Relaxed crystal structures

BiBr3 (C2/m), relaxed in r2SCAN+rVV10:
{"group": "C2/m", "cell": {"a": 7.133, "b": 12.35, "c": 6.825, "beta": 110.19}, "sites": [["Bi", "4g", 0, 0.1664, 0], ["Br", "4i", 0.2428, 0, 0.2622], ["Br", "8j", 0.2537, 0.3303, 0.256]]}

S2Br2 (Aea2), relaxed in r2SCAN+rVV10:
{"group": "Aea2", "cell": {"a": 13.812, "b": 6.525, "c": 5.071}, "sites": [["S", "8b", 0.0458, 0.1117, 0], ["Br", "8b", 0.1644, 0.0627, 0.3082]]}

BiBr3 (R-3c), relaxed in r2SCAN+rVV10:
{"group": "R-3c", "cell": {"a": 6.916, "c": 19.304}, "sites": [["Bi", "6b", 0, 0, 0], ["Br", "18e", 0.3141, 0, 0.25]]}

BiInBr6 (R-3), relaxed in r2SCAN+rVV10:
{"group": "R-3", "cell": {"a": 6.773, "c": 18.741}, "sites": [["Bi", "3a", 0, 0, 0], ["In", "3b", 0, 0, 0.5], ["Br", "18f", 0.3548, 0.3492, 0.0859]]}

Ca4BiBr5 (P2/m), relaxed in r2SCAN+rVV10:
{"group": "P2/m", "cell": {"a": 7.525, "b": 4.378, "c": 10.098, "beta": 103.51}, "sites": [["Bi", "1a", 0, 0, 0], ["Br", "1e", 0.5, 0.5, 0], ["Ca", "2m", 0.3796, 0, 0.1931], ["Ca", "2n", 0.9063, 0.5, 0.1916], ["Br", "2m", 0.7589, 0, 0.3328], ["Br", "2n", 0.2888, 0.5, 0.3491]]}

AgBiBr4 (P2/c), relaxed in r2SCAN+rVV10:
{"group": "P2/c", "cell": {"a": 6.492, "b": 8.104, "c": 7.068, "beta": 91.69}, "sites": [["Bi", "2e", 0, 0.1546, 0.25], ["Ag", "2f", 0.5, 0.6368, 0.25], ["Br", "4g", 0.2549, 0.1169, 0.9253], ["Br", "4g", 0.254, 0.3894, 0.4216]]}

SeSBr2 (Cc), relaxed in r2SCAN+rVV10:
{"group": "Cc", "cell": {"a": 5.101, "b": 6.516, "c": 14.122, "beta": 90.79}, "sites": [["S", "4a", 0.01, 0.8678, 0.052], ["Br", "4a", 0.3191, 0.8132, 0.1672], ["Se", "4a", 0.9918, 0.6246, 0.9546], ["Br", "4a", 0.3112, 0.686, 0.8339]]}

Bi2BrCl5 (C2), relaxed in r2SCAN+rVV10:
{"group": "C2", "cell": {"a": 11.492, "b": 6.595, "c": 7.25, "beta": 120.94}, "sites": [["Bi", "4c", 0.2471, 0, 0.7463], ["Br", "2a", 0, 0.2988, 0], ["Cl", "2b", 0, 0.179, 0.5], ["Cl", "4c", 0.1592, 0.6581, 0.4989], ["Cl", "4c", 0.1591, 0.8317, 0.9974]]}
